Relaxed structures: I-42m Cu2CdGeSe4(001) on F-43m AlAs(110)

2 cells of Cu2CdGeSe4(001) on 3 of AlAs(110), with [010] along [001]; the film is strained by +4.5% and −1.5% in the plane and −2.0% along its normal. The learned potential PET-MAD placed the film on the substrate, for up to three pairs of terminations. DFT then relaxed up to 6 Å on each side of the interface, with the rest of the substrate held and the rest of the film rigid, and the same atoms of each slab alone.

The interface (27 Al, 27 As, 8 Cd, 16 Cu, 8 Ge and 32 Se atoms), relaxed in r2SCAN+rVV10:
118
Lattice="0 5.6672 0 -12.0219 0 0 0 0 51.84" pbc="T T F"
As -10.022 4.08 6.738
As -6.015 4.08 6.738
As -2.008 4.08 6.738
Al -8.018 5.238 7.417
Al -4.011 5.238 7.417
Al -0.003 5.238 7.417
Al -10.018 2.849 8.86
Al -6.01 2.849 8.86
Al -2.003 2.849 8.86
As -8.015 1.425 8.973
As -4.008 1.425 8.973
As -0.001 1.425 8.973
As -10.017 4.222 10.936
As -6.01 4.222 10.936
As -2.003 4.222 10.936
Al -12.02 5.653 10.976
Al -8.013 5.653 10.976
Al -4.006 5.653 10.976
As -8.015 1.417 12.959
As -4.007 1.417 12.959
As 0 1.417 12.959
Al -10.018 2.834 12.959
Al -6.011 2.834 12.959
Al -2.004 2.834 12.959
Al -8.015 0 14.962
Al -4.007 0 14.962
Al 0 0 14.962
As -10.018 4.25 14.962
As -6.011 4.25 14.962
As -2.004 4.25 14.962
As -8.015 1.417 16.966
As -4.007 1.417 16.966
As 0 1.417 16.966
Al -10.018 2.834 16.966
Al -6.011 2.834 16.966
Al -2.004 2.834 16.966
As -10.017 4.258 18.938
Al -7.995 5.649 18.937
Al -0.024 5.645 18.945
Al -4.011 0.027 19.011
As -5.995 4.242 18.976
As -2.03 4.233 18.983
As -7.982 1.425 20.928
As -0.012 1.464 20.918
Al -9.995 2.804 20.905
Al -5.999 2.88 21.03
Al -2.041 2.855 21.034
As -4.035 1.421 21.079
Al -7.976 5.32 22.559
Al -11.978 5.395 22.57
Al -4.09 5.433 22.932
As -10.006 4.087 22.961
As -1.981 4.245 23.033
As -6.063 4.038 23.18
Cu -9.307 3.621 25.179
Cu -2.798 3.781 25.233
Se -7.746 2.015 25.718
Se -4.394 5.411 25.727
Se -1.503 2.019 25.906
Se -10.599 5.375 26.011
Cd -6.128 3.681 27.05
Ge -9.077 0.894 27.382
Ge -2.994 0.914 27.355
Cd -0.066 3.69 27.424
Se -4.473 2.261 28.689
Se -7.612 5.212 28.724
Se -10.386 2.227 28.886
Se -1.727 5.224 28.873
Cu -6.036 0.911 29.954
Cu -0.046 0.888 29.978
Cu -3.106 3.663 30.074
Cu -8.999 3.792 30.069
Se -7.428 2.416 31.245
Se -1.417 2.416 31.245
Se -10.687 5.038 31.244
Se -4.676 5.038 31.244
Cd -9.059 0.893 32.716
Cd -3.048 0.893 32.716
Ge -6.052 3.728 32.72
Ge -0.041 3.728 32.72
Se -10.685 2.415 34.195
Se -4.674 2.415 34.195
Se -7.43 5.04 34.194
Se -1.419 5.04 34.194
Cu -6.05 0.893 35.445
Cu -0.039 0.893 35.445
Cu -9.059 3.728 35.403
Cu -3.048 3.728 35.403
Se -7.682 2.205 36.653
Se -1.671 2.205 36.653
Se -10.434 5.249 36.654
Se -4.423 5.249 36.654
Ge -9.057 0.894 38.129
Ge -3.046 0.894 38.129
Cd -6.053 3.726 38.125
Cd -0.042 3.726 38.125
Se -10.435 2.206 39.603
Se -4.424 2.206 39.603
Se -7.679 5.249 39.604
Se -1.668 5.249 39.604
Cu -6.054 0.894 40.812
Cu -0.043 0.894 40.812
Cu -9.056 3.727 40.854
Cu -3.045 3.727 40.854
Se -10.686 5.049 42.049
Se -4.675 5.049 42.049
Se -7.431 2.407 42.051
Se -1.42 2.407 42.051
Ge -6.052 3.728 43.518
Ge -0.041 3.728 43.518
Cd -9.06 0.892 43.587
Cd -3.049 0.892 43.587
Se -10.585 2.589 45.023
Se -4.574 2.589 45.023
Se -7.514 4.884 45.024
Se -1.503 4.884 45.024
Cu -6.047 0.904 45.113
Cu -0.036 0.904 45.113

The strained slab of I-42m Cu2CdGeSe4(001) alone (8 Cd, 16 Cu, 8 Ge and 32 Se atoms), relaxed in r2SCAN+rVV10:
64
Lattice="0 5.6672 0 -12.0219 0 0 0 0 33.6" pbc="T T F"
Cu -9.062 3.734 7.082
Cu -3.051 3.733 7.081
Se -7.587 2.053 7.186
Se -1.576 2.052 7.186
Se -10.535 5.417 7.186
Se -4.524 5.417 7.186
Cd -6.054 3.733 8.646
Cd -0.043 3.733 8.645
Ge -9.06 0.9 8.699
Ge -3.049 0.9 8.699
Se -10.433 2.223 10.171
Se -4.422 2.223 10.171
Se -7.687 5.243 10.171
Se -1.676 5.243 10.171
Cu -6.056 0.9 11.351
Cu -0.045 0.9 11.351
Cu -9.06 3.733 11.433
Cu -3.049 3.733 11.433
Se -7.432 2.421 12.619
Se -1.421 2.421 12.619
Se -10.692 5.043 12.617
Se -4.681 5.043 12.617
Cd -9.063 0.897 14.09
Cd -3.052 0.897 14.09
Ge -6.056 3.732 14.094
Ge -0.045 3.732 14.094
Se -10.689 2.42 15.569
Se -4.678 2.42 15.569
Se -7.434 5.045 15.568
Se -1.423 5.045 15.568
Cu -6.055 0.898 16.819
Cu -0.044 0.898 16.819
Cu -9.063 3.733 16.777
Cu -3.053 3.733 16.777
Se -7.686 2.21 18.026
Se -1.675 2.21 18.026
Se -10.438 5.254 18.028
Se -4.427 5.254 18.028
Ge -9.062 0.899 19.503
Ge -3.051 0.899 19.503
Cd -6.057 3.731 19.499
Cd -0.047 3.731 19.499
Se -10.44 2.211 20.977
Se -4.429 2.211 20.977
Se -7.684 5.254 20.978
Se -1.673 5.254 20.978
Cu -6.058 0.899 22.186
Cu -0.047 0.899 22.186
Cu -9.06 3.732 22.228
Cu -3.049 3.732 22.228
Se -7.435 2.412 23.424
Se -1.424 2.412 23.424
Se -10.69 5.054 23.423
Se -4.679 5.054 23.423
Ge -6.056 3.733 24.892
Ge -0.045 3.733 24.892
Cd -9.064 0.897 24.96
Cd -3.053 0.897 24.96
Se -10.59 2.594 26.397
Se -4.579 2.594 26.397
Se -7.519 4.889 26.398
Se -1.508 4.889 26.398
Cu -6.052 0.909 26.487
Cu -0.041 0.909 26.487
